Relaxed surfaces of CuPHf2Si2Se (P4/nmm)

Miller indices refer to the conventional cell with roughly a = 3.6 Å, c = 18.1 Å. A slab's termination, or an adsorbate's site, needn't be the most stable one. Unless it was free, the lattice is the bulk crystal's, which may come from another functional.

A (001) slab (2 Cu, 4 Hf, 2 P, 2 Se and 4 Si atoms), relaxed in r2SCAN+rVV10:
14
Lattice="3.5561 0 0 0 3.5561 0 0 0 30.7398" pbc="T T F"
Se 2.667 2.667 7.408
Hf 0.889 0.889 8.566
Si 2.667 0.889 10.681
Si 0.889 2.667 10.681
Hf 2.667 2.667 12.816
P 0.889 0.889 13.748
Cu 2.667 0.889 15.37
Cu 0.889 2.667 15.37
P 2.667 2.667 16.992
Hf 0.889 0.889 17.924
Si 2.667 0.889 20.059
Si 0.889 2.667 20.059
Hf 2.667 2.667 22.173
Se 0.889 0.889 23.332

A (113) slab (10 Cu, 20 Hf, 10 P, 10 Se and 20 Si atoms), relaxed in r2SCAN+rVV10:
70
Lattice="5.0292 0 0 2.5146 19.455 0 0 0 25.9447" pbc="T T F"
Se 2.515 6.693 7.606
P 2.515 0.014 7.833
Hf 5.029 5.811 7.817
Si 1.268 3.377 7.877
Si 3.761 3.377 7.877
Hf 5.029 0.858 8.329
Cu 3.783 17.554 8.399
Cu 6.275 17.554 8.399
Se 5.029 8.809 8.514
Si 3.769 12.214 8.749
Si 6.289 12.214 8.749
P 5.029 15.566 8.699
Hf 2.515 14.705 8.76
Hf 2.515 9.733 9.104
Hf 2.515 4.904 9.885
Si 1.251 2.45 10.189
Si 3.778 2.45 10.189
P 2.515 18.525 10.171
Se 5.029 5.886 10.352
Hf 5.029 19.417 10.542
Cu 3.79 16.537 10.68
Cu 6.268 16.537 10.68
Hf 5.029 13.697 10.802
Se 2.515 7.786 10.949
Si 3.769 11.223 11.048
Si 6.289 11.223 11.048
P 2.515 14.536 11.236
Hf 5.029 8.73 11.355
Hf 5.029 3.898 12.244
P 5.029 17.556 12.463
Si 1.262 1.45 12.557
Si 3.768 1.45 12.557
Se 2.515 4.87 12.588
Hf 2.515 18.437 12.833
Cu 3.784 15.555 12.972
Cu 6.274 15.555 12.972
Hf 2.515 12.672 13.111
Se 5.029 6.785 13.356
Si 3.776 10.205 13.388
Si 6.282 10.205 13.388
P 5.029 13.553 13.482
Hf 2.515 7.756 13.701
Hf 2.515 2.925 14.59
P 2.515 16.574 14.709
Si 1.255 0.432 14.897
Si 3.774 0.432 14.897
Se 5.029 3.869 14.995
Hf 5.029 17.412 15.143
Cu 3.79 14.573 15.265
Cu 6.268 14.573 15.265
Hf 5.029 11.693 15.403
Se 2.515 5.769 15.592
Si 1.263 9.204 15.756
Si 3.766 9.204 15.756
P 2.515 12.584 15.774
Hf 5.029 6.751 16.06
Hf 5.029 1.922 16.84
P 5.029 15.544 17.245
Hf 2.515 16.405 17.185
Si 3.769 18.896 17.196
Si 6.289 18.896 17.196
Se 2.515 2.845 17.43
Cu 3.783 13.556 17.546
Cu 6.275 13.556 17.546
Hf 2.515 10.797 17.616
Hf 2.515 5.843 18.128
Si 1.247 8.278 18.068
Si 3.782 8.278 18.068
P 5.029 11.64 18.112
Se 5.029 4.962 18.339

A (215) slab (16 Cu, 32 Hf, 16 P, 16 Se and 32 Si atoms), relaxed in r2SCAN+rVV10:
112
Lattice="7.9518 0 0 0 19.6168 0 0 0 26.7928" pbc="T T F"
Se 6.799 13.776 7.367
Si 7.696 17.437 7.676
P 5.317 4.838 8.005
Hf 1.042 14.982 8.106
Cu 6.849 3.246 8.19
Si 6.118 8.485 8.156
Hf 0.534 0.359 8.479
Si 2.006 17.63 8.484
P 2.823 1.511 8.587
Hf 7.466 6.104 8.65
Se 3.577 14.492 8.699
Cu 1.29 3.289 8.781
Hf 6.872 11.001 8.841
Se 1.305 12.161 8.948
Si 0.425 8.715 8.988
Cu 3.672 3.684 9.124
Si 4.352 17.984 9.067
Hf 5.956 15.675 9.248
P 1.976 5.468 9.33
Si 2.793 8.994 9.601
Hf 5.095 1.004 9.803
Hf 4.41 6.694 9.822
Si 6.761 18.299 9.817
P 7.53 2.154 10.022
Cu 5.873 4.064 10.246
Si 5.195 9.334 10.295
Hf 3.557 11.599 10.261
Se 5.943 12.886 10.483
Se 0.351 15.067 10.534
Si 1.189 18.599 10.638
Hf 2.807 16.303 10.754
Cu 0.372 4.346 10.893
P 6.737 6.21 11.018
Si 7.564 9.655 11.111
Hf 2.008 1.62 11.182
Hf 1.221 7.345 11.287
Si 3.594 18.918 11.304
Cu 2.797 4.645 11.449
P 4.364 2.828 11.532
Hf 0.411 12.265 11.639
Si 2.015 9.949 11.799
Se 2.793 13.534 11.949
Se 5.182 15.724 11.874
Si 5.948 19.288 12.055
Hf 7.533 17.036 12.239
P 3.591 6.816 12.348
Cu 5.139 4.988 12.351
Si 4.373 10.31 12.547
Hf 6.73 2.307 12.631
Hf 5.966 8.046 12.743
Si 0.389 0.007 12.802
P 1.183 3.491 12.942
Cu 7.542 5.332 13.107
Hf 5.172 12.916 13.129
Si 6.768 10.654 13.281
Se 1.989 16.398 13.334
Si 2.774 0.305 13.512
Se 7.553 14.178 13.459
Cu 2.001 5.627 13.686
Hf 4.37 17.66 13.664
P 0.407 7.468 13.851
Hf 3.576 2.913 14.05
Si 1.202 10.952 13.991
Si 5.169 0.649 14.246
Hf 2.812 8.652 14.162
P 5.951 4.143 14.444
Cu 4.403 5.971 14.442
Hf 2.009 13.54 14.554
Si 3.594 11.288 14.737
Se 6.749 17.042 14.843
Se 4.36 14.852 14.919
Si 7.527 1.01 14.994
Hf 1.18 18.311 15.154
Cu 6.745 6.314 15.343
P 5.178 8.132 15.261
Hf 0.369 3.614 15.506
Si 5.948 11.659 15.489
Hf 7.534 9.34 15.61
Si 1.978 1.304 15.682
P 2.806 4.749 15.775
Cu 1.219 6.613 15.9
Hf 6.735 14.274 16.038
Si 0.401 11.977 16.155
Se 1.239 15.509 16.259
Se 3.599 17.69 16.309
Si 4.347 1.625 16.498
Cu 3.67 6.895 16.547
Hf 5.985 18.977 16.532
P 2.012 8.805 16.771
Hf 5.133 4.266 16.971
Hf 4.447 9.955 16.989
Si 2.781 12.278 16.976
Si 6.749 1.965 17.192
P 7.566 5.491 17.463
Hf 3.586 14.901 17.545
Cu 5.87 7.276 17.668
Si 5.19 12.592 17.726
Si 1.165 2.245 17.805
Se 0.285 18.415 17.845
Cu 0.301 7.671 18.012
Hf 2.67 19.575 17.952
Hf 2.076 4.856 18.143
Se 5.965 16.084 18.094
P 6.719 9.448 18.205
Hf 1.056 10.601 18.313
Si 7.536 12.946 18.309
Si 3.424 2.474 18.637
Cu 2.693 7.714 18.602
Hf 0.549 15.594 18.687
P 4.225 6.122 18.788
Si 1.847 13.139 19.117
Se 2.743 16.8 19.426

A (102) slab (8 Cu, 16 Hf, 8 P, 8 Se and 16 Si atoms), relaxed in r2SCAN+rVV10:
56
Lattice="3.5561 0 0 0 19.2918 0 0 0 27.7636" pbc="T T F"
Se 2.667 5.262 7.593
P 2.667 14.242 7.552
Si 2.667 10.449 7.99
Si 2.667 1.444 8.12
Cu 0.889 15.526 8.172
Hf 0.889 12.624 8.824
Hf 0.889 3.676 8.88
Hf 2.667 7.929 8.983
Hf 2.667 18.199 9.156
Si 0.889 9.963 9.614
Si 0.889 0.941 9.726
Cu 2.667 15.023 9.811
Se 0.889 6.347 10.189
P 0.889 16.618 10.255
P 2.667 12.8 10.797
Se 2.667 3.784 10.96
Si 2.667 9.306 11.361
Cu 0.889 14.351 11.406
Si 2.667 0.197 11.476
Hf 2.667 6.683 12.229
Hf 0.889 11.297 12.167
Hf 0.889 2.165 12.258
Hf 2.667 16.807 12.285
Si 0.889 8.666 13.004
Cu 2.667 13.7 13.053
Si 0.889 18.805 13.083
Se 0.889 5.04 13.463
P 0.889 15.249 13.598
P 2.667 11.535 14.166
Se 2.667 2.452 14.301
Si 2.667 7.979 14.681
Cu 0.889 13.084 14.711
Si 2.667 18.118 14.76
Hf 0.889 0.809 15.534
Hf 2.667 5.327 15.505
Hf 0.889 9.977 15.479
Hf 2.667 15.487 15.597
Si 0.889 7.295 16.288
Cu 2.667 12.433 16.358
Si 0.889 17.478 16.403
Se 0.889 3.708 16.804
P 0.889 13.984 16.967
P 2.667 10.167 17.509
Se 2.667 1.146 17.575
Si 2.667 6.552 18.037
Cu 0.889 11.761 17.953
Si 2.667 16.821 18.149
Hf 0.889 8.585 18.608
Hf 0.889 18.855 18.78
Hf 2.667 3.816 18.884
Hf 2.667 14.161 18.94
Si 0.889 6.049 19.644
Cu 2.667 11.258 19.592
Si 0.889 16.335 19.773
Se 0.889 2.23 20.171
P 0.889 12.542 20.211

A (111) slab (10 Cu, 20 Hf, 10 P, 10 Se and 20 Si atoms), relaxed in r2SCAN+rVV10:
70
Lattice="5.0292 0 0 2.5146 18.1083 0 0 0 27.0014" pbc="T T F"
P 5.029 1.486 7.555
Hf 2.515 2.214 7.938
Si 3.772 13.088 7.908
Si 6.286 13.088 7.908
Se 2.515 7.525 8.084
Se 5.029 9.707 8.437
Hf 5.029 6.723 8.497
Cu 3.771 17.83 8.549
Cu 6.288 17.83 8.549
Hf 2.515 10.753 8.788
Si 1.254 4.371 9.137
Si 3.775 4.371 9.137
Hf 5.029 15.052 9.421
P 2.515 16.045 9.364
P 2.515 1.07 10.123
Hf 5.029 2.041 10.221
Si 3.775 12.712 10.29
Si 6.283 12.712 10.29
Hf 2.515 6.291 10.741
Se 5.029 7.365 10.941
Cu 3.745 17.39 11.04
Cu 6.313 17.39 11.04
Se 2.515 9.362 11.075
Hf 5.029 10.392 11.207
Si 1.255 4.009 11.693
Si 3.774 4.009 11.693
Hf 2.515 14.678 11.83
P 5.029 15.614 11.989
P 5.029 0.765 12.552
Hf 2.515 1.685 12.701
Si 3.772 12.351 12.806
Si 6.287 12.351 12.806
Hf 5.029 5.944 13.269
Se 2.515 6.969 13.378
Cu 3.773 17.061 13.501
Cu 6.285 17.061 13.501
Se 5.029 9.044 13.623
Hf 2.515 10.069 13.733
Si 1.257 3.662 14.196
Si 3.772 3.662 14.196
Hf 5.029 14.328 14.301
P 2.515 15.248 14.449
P 2.515 0.399 15.012
Hf 5.029 1.335 15.172
Si 3.77 12.004 15.309
Si 6.288 12.004 15.309
Hf 2.515 5.621 15.794
Se 5.029 6.652 15.927
Cu 3.745 16.732 15.961
Cu 6.313 16.732 15.961
Se 2.515 8.648 16.06
Hf 5.029 9.722 16.261
Si 1.261 3.301 16.711
Si 3.769 3.301 16.711
Hf 2.515 13.972 16.78
P 5.029 14.943 16.879
Hf 2.515 0.961 17.58
P 2.515 18.076 17.638
Si 3.769 11.643 17.864
Si 6.29 11.643 17.864
Hf 5.029 5.26 18.213
Hf 2.515 9.291 18.505
Cu 3.771 16.291 18.452
Cu 6.288 16.291 18.452
Se 2.515 6.306 18.564
Se 5.029 8.488 18.917
Si 1.258 2.925 19.093
Si 3.771 2.925 19.093
Hf 5.029 13.799 19.063
P 2.515 14.527 19.446

A (112) slab (10 Cu, 20 Hf, 10 P, 10 Se and 20 Si atoms), relaxed in r2SCAN+rVV10 with the first 24 atoms held:
70
Lattice="5.0292 0 0 0 18.6247 0 0 0 26.5859" pbc="T T F"
Hf 2.515 9.014 11.194
Hf 0 0.086 11.302
Cu 1.257 15.909 11.822
Cu 3.772 15.909 11.822
Hf 0 13.107 12.342
Hf 2.515 4.179 12.45
P 2.515 14.01 12.596
Se 0 5.201 12.737
Si 1.257 10.717 12.978
Si 3.772 10.717 12.978
Si 1.257 1.797 13.088
Si 3.772 1.797 13.088
Se 2.515 7.313 13.329
P 0 17.128 13.47
Hf 0 8.335 13.616
Hf 2.515 18.032 13.724
Cu 1.257 15.23 14.244
Cu 3.772 15.23 14.244
Hf 2.515 12.428 14.764
Hf 0 3.5 14.871
P 0 13.331 15.017
Se 2.515 4.522 15.158
Si 1.257 10.038 15.399
Si 3.772 10.038 15.399
Se 0 6.496 7.632
P 2.515 15.265 7.715
Hf 0 14.469 7.814
Hf 2.515 5.628 7.93
Si 1.254 12.009 8.104
Si 3.775 12.009 8.104
Si 1.246 3.199 8.234
Si 3.783 3.199 8.234
Se 2.515 8.657 8.331
P 0 18.542 8.586
Hf 0 9.618 8.798
Hf 2.515 0.754 8.975
Cu 1.26 16.644 9.237
Cu 3.769 16.644 9.237
Hf 2.515 13.796 9.949
Hf 0 4.932 10.063
P 0 14.707 10.251
Se 2.515 5.989 10.434
Si 1.25 11.391 10.515
Si 3.779 11.391 10.515
Si 1.259 2.52 10.629
Si 3.77 2.52 10.629
Se 0 7.979 10.891
P 2.515 17.774 11.014
Si 1.26 1.119 15.555
Si 3.769 1.119 15.555
Se 0 6.544 15.635
P 2.515 16.479 15.847
Hf 2.515 7.621 15.998
Hf 0 17.34 16.124
Cu 1.264 14.569 16.573
Cu 3.765 14.569 16.573
Hf 0 11.752 17.122
Hf 2.515 2.89 17.26
P 2.515 12.553 17.636
Se 0 3.85 17.723
Si 1.264 9.34 17.826
Si 3.765 9.34 17.826
Si 1.257 0.487 17.978
Si 3.772 0.487 17.978
Hf 0 6.919 18.133
Hf 2.515 16.694 18.323
Se 2.515 6.052 18.426
P 0 15.895 18.619
Cu 1.242 13.99 18.852
Cu 3.787 13.99 18.852

A (112) slab (10 Cu, 20 Hf, 10 P, 10 Se and 20 Si atoms), relaxed in r2SCAN+rVV10:
70
Lattice="5.0292 0 0 0 18.6247 0 0 0 27.1058" pbc="T T F"
Cu 1.026 17.865 7.934
Se 2.517 7.217 8.126
P 5.016 15.891 8.073
Hf 2.506 15.115 8.348
Hf 0.002 6.352 8.425
Si 1.27 12.687 8.624
Si 3.782 12.697 8.622
Si 1.267 3.942 8.762
Si 3.763 3.939 8.755
Se 0.007 9.34 8.786
P 2.512 0.609 9.005
Hf 2.523 10.291 9.273
Hf 5.025 1.529 9.499
Cu 3.922 17.367 9.628
Cu 1.453 17.284 10.132
Hf 0.026 14.45 10.494
Hf 2.514 5.672 10.586
P 2.544 15.333 10.808
Se 0 6.694 10.94
Si 1.271 12.022 11.029
Si 3.778 12.027 11.024
Si 1.245 3.274 11.171
Si 3.769 3.272 11.17
Se 2.519 8.618 11.343
P 5.021 18.511 11.522
Hf 0.005 9.607 11.627
Hf 2.499 0.836 11.795
Cu 3.775 16.643 12.322
Cu 1.237 16.591 12.406
Hf 2.524 13.715 12.903
Hf 5.025 4.945 13.041
P 0.007 14.649 13.134
Se 2.512 5.942 13.275
Si 1.26 11.318 13.478
Si 3.783 11.318 13.478
Si 1.254 2.554 13.628
Si 3.76 2.553 13.627
Se 0.003 7.93 13.831
P 2.508 17.848 13.971
Hf 2.519 8.926 14.065
Hf 5.02 0.157 14.203
Cu 1.278 15.906 14.7
Cu 3.769 15.854 14.783
Hf 0.016 13.036 15.311
Hf 2.509 4.265 15.479
P 2.523 13.985 15.584
Se 5.025 5.254 15.763
Si 1.27 10.597 15.934
Si 3.775 10.599 15.935
Si 1.244 1.849 16.077
Si 3.765 1.845 16.082
Se 2.514 7.178 16.166
P 5 17.163 16.298
Hf 0.001 8.2 16.52
Hf 2.488 18.047 16.612
Cu 1.061 15.212 16.974
Cu 3.621 15.13 17.478
Hf 2.518 12.343 17.607
Hf 5.02 3.581 17.833
P 0.003 13.263 18.101
Se 2.508 4.531 18.32
Si 1.247 9.93 18.344
Si 3.78 9.933 18.351
Si 1.245 1.185 18.482
Si 3.762 1.174 18.484
Hf 2.512 7.52 18.681
Hf 0.008 17.381 18.757
Se 5.027 6.655 18.98
P 2.528 16.605 19.032
Cu 1.488 14.632 19.172

A (113) slab (10 Cu, 20 Hf, 10 P, 10 Se and 20 Si atoms), relaxed in r2SCAN+rVV10:
70
Lattice="5.0292 0 0 2.5146 19.455 0 0 0 26.5892" pbc="T T F"
Se 2.525 9.945 7.728
P 2.496 16.469 7.814
Si 3.784 13.253 7.947
Cu 3.562 18.421 7.918
Si 6.297 13.265 7.95
Hf 5.015 15.679 7.984
Hf 5.041 10.843 8.305
Se 2.515 6.592 9.105
P 2.517 0.139 9.199
Hf 5.029 5.746 9.282
Si 1.272 3.376 9.389
Si 3.756 3.375 9.378
Cu 6.413 17.65 9.598
Hf 5.025 0.939 9.819
Se 5.035 8.744 10.01
Hf 2.541 14.719 10.027
Cu 3.927 17.533 10.032
Si 3.786 12.243 10.249
Si 6.296 12.247 10.246
P 5.059 15.533 10.449
Hf 2.522 9.739 10.461
Hf 2.512 4.901 11.417
P 2.501 18.539 11.607
Si 1.241 2.463 11.708
Si 3.771 2.461 11.706
Se 5.029 5.867 11.822
Hf 5.012 19.434 11.998
Cu 6.293 16.589 12.138
Cu 3.759 16.538 12.203
Hf 5.04 13.646 12.309
Se 2.518 7.762 12.406
Si 3.774 11.184 12.547
Si 6.301 11.184 12.548
P 2.522 14.526 12.661
Hf 5.035 8.726 12.816
Hf 5.024 3.903 13.774
P 5.022 17.559 13.928
Si 1.255 1.446 14.043
Si 3.757 1.446 14.042
Se 2.511 4.868 14.183
Hf 2.504 18.439 14.28
Cu 3.785 15.546 14.386
Cu 6.28 15.496 14.452
Hf 2.532 12.651 14.591
Se 5.03 6.763 14.767
Si 3.788 10.167 14.881
Si 6.287 10.169 14.883
P 5.043 13.546 14.982
Hf 2.517 7.728 15.172
Hf 2.507 2.891 16.128
P 2.485 16.551 16.14
Si 1.243 0.387 16.34
Si 3.763 0.382 16.343
Se 5.023 3.886 16.579
Cu 3.616 14.551 16.557
Hf 5.003 17.366 16.562
Hf 5.033 11.69 16.77
Cu 6.16 14.434 16.991
Si 1.273 9.255 17.211
Si 3.757 9.254 17.2
Hf 5.029 6.884 17.307
P 2.512 12.49 17.39
Se 2.514 6.038 17.484
Hf 5.017 1.787 18.284
Hf 2.528 16.406 18.605
Si 3.759 18.832 18.642
Si 6.276 18.82 18.639
Cu 3.982 13.664 18.671
P 5.047 15.616 18.775
Se 2.505 2.685 18.861

A (103) slab (8 Cu, 16 Hf, 8 P, 8 Se and 16 Si atoms), relaxed in r2SCAN+rVV10:
56
Lattice="3.5561 0 0 0 20.8663 0 0 0 27.0169" pbc="T T F"
Si 2.667 3.636 7.511
Se 2.667 7.483 7.508
Hf 2.667 0.996 8.189
Cu 2.667 18.66 8.383
Hf 0.889 5.733 8.559
Si 2.667 12.584 8.722
P 2.667 16.36 8.835
P 0.889 20.053 8.791
Si 0.889 2.913 9.028
Hf 2.667 9.929 9.291
Cu 0.889 17.62 9.721
Hf 0.889 14.596 9.898
Se 0.889 8.166 10.23
Si 0.889 11.832 10.243
Se 2.667 5.516 10.635
Si 2.667 1.873 10.654
Hf 2.667 19.941 11.002
Cu 2.667 16.781 11.236
Hf 0.889 3.708 11.7
Si 2.667 10.881 11.857
P 2.667 14.446 11.887
P 0.889 18.218 12.05
Si 0.889 0.926 12.1
Hf 2.667 8.143 12.293
Cu 0.889 15.863 12.745
Hf 0.889 12.716 12.973
Se 0.889 6.317 13.264
Si 0.889 9.978 13.37
Si 2.667 20.845 13.647
Se 2.667 3.64 13.753
Hf 2.667 18.107 14.043
Cu 2.667 14.96 14.272
Hf 0.889 1.814 14.724
Si 2.667 9.032 14.917
P 2.667 12.605 14.967
P 0.889 16.377 15.13
Si 0.889 19.943 15.16
Hf 2.667 6.249 15.317
Cu 0.889 14.043 15.781
Hf 0.889 10.882 16.014
Se 0.889 4.441 16.382
Si 0.889 8.084 16.363
Se 2.667 1.792 16.787
Si 2.667 18.992 16.774
Hf 2.667 16.227 17.119
Cu 2.667 13.203 17.296
Hf 0.889 0.028 17.725
Si 2.667 7.045 17.989
P 2.667 10.77 18.226
P 0.889 14.464 18.182
Si 0.889 18.24 18.294
Hf 2.667 4.224 18.458
Cu 0.889 12.164 18.634
Hf 0.889 8.962 18.828
Se 0.889 2.475 19.509
Si 0.889 6.322 19.506

A (216) slab (16 Cu, 32 Hf, 16 P, 16 Se and 32 Si atoms), relaxed in r2SCAN+rVV10:
112
Lattice="7.9518 0 0 -3.1807 20.3136 0 0 0 25.7209" pbc="T T F"
Si 2.93 9.58 7.443
P 2.13 5.967 7.548
Se 0.46 16.062 7.518
Si 1.378 19.523 7.707
Cu 3.676 4.395 7.835
Se -1.944 13.32 7.932
Hf 3.734 12.057 7.986
Hf 4.295 7.251 8.084
Si 5.206 9.85 8.226
Hf 2.655 17.185 8.256
Hf 5.294 1.731 8.379
P -0.35 2.794 8.407
Cu 6.05 4.576 8.403
Si 3.615 19.745 8.553
Cu 0.482 4.976 8.789
P 6.765 6.754 8.813
Si -0.387 10.249 8.794
Se 5.14 16.636 8.939
Si -2.005 20.076 9.11
Hf 1.224 7.974 9.205
Hf 0.336 12.907 9.237
Se 2.76 14.219 9.228
Hf -0.41 17.806 9.385
Si 1.993 10.63 9.494
Hf 1.929 2.405 9.654
Si 3.593 0.116 9.83
P 4.355 3.573 9.819
Cu 2.711 5.419 9.835
Si 4.388 11.009 10.288
P 3.557 7.613 10.428
Cu 5.158 5.773 10.464
Hf 5.178 13.697 10.532
Si 5.958 0.47 10.642
Hf 5.998 8.745 10.625
Se 1.938 17.251 10.695
Se -0.412 15.018 10.751
Si -1.166 11.392 10.909
Hf 4.384 18.5 10.905
Hf 6.782 3.109 10.982
Cu -0.382 6.115 11.005
P 1.188 4.324 11.231
Si 0.423 0.814 11.288
Si 1.188 11.822 11.614
P 0.413 8.331 11.708
Cu 1.967 6.527 11.856
Si 2.772 1.225 12.001
Hf 2.781 9.57 12.01
Hf 1.972 14.477 11.974
Se -1.177 17.981 12.021
Se 4.371 15.776 12.179
Si 3.58 12.228 12.314
Hf 1.179 19.302 12.345
Hf 3.551 3.895 12.372
P 5.957 5.094 12.575
Cu 4.361 6.926 12.577
Si 5.167 1.614 12.725
Si 5.966 12.58 12.996
Cu 6.771 7.268 13.144
P 5.176 9.1 13.146
Hf -0.371 10.299 13.349
Si 7.553 1.966 13.407
Hf -1.179 15.206 13.376
Se 3.581 18.732 13.542
Hf 0.4 4.625 13.711
Si 0.409 12.969 13.72
Se 1.177 16.527 13.7
Hf -1.972 20.031 13.747
Cu 1.214 7.667 13.865
P 2.768 5.863 14.013
Si 1.993 2.372 14.107
Si 2.758 13.38 14.432
P 1.993 9.871 14.49
Cu 3.563 8.079 14.716
Hf 4.35 11.086 14.739
Si 4.347 2.802 14.812
Hf 3.567 16.007 14.816
Se -1.938 17.257 15.026
Se 0.412 19.49 14.97
Hf 5.134 5.449 15.096
Si 5.175 13.724 15.079
Hf 5.955 0.497 15.189
P -0.376 6.581 15.293
Cu 5.975 8.421 15.257
Si 6.744 3.185 15.433
Cu 0.469 8.775 15.886
P -1.174 10.622 15.902
Si -0.412 14.078 15.89
Hf 1.252 11.789 16.067
Si 1.187 3.564 16.227
Hf 0.41 16.702 16.336
Hf 2.845 1.287 16.484
Hf 1.957 6.22 16.516
Se -2.76 20.289 16.493
Si 2.005 14.431 16.611
Se 2.812 17.872 16.782
Si 3.568 3.945 16.927
P 4.367 7.441 16.908
Cu 2.698 9.218 16.932
Si 4.337 14.763 17.168
Cu 5.082 9.618 17.318
P 3.531 11.4 17.314
Hf 5.839 12.463 17.342
Si 5.927 4.344 17.495
Hf -2.655 17.323 17.464
Hf 6.838 6.944 17.637
Hf 7.398 2.137 17.735
Se 5.125 0.874 17.789
Cu -0.496 9.799 17.886
Si -1.378 14.985 18.014
P 1.05 8.227 18.172
Se -0.46 18.446 18.203
Si 0.251 4.614 18.278
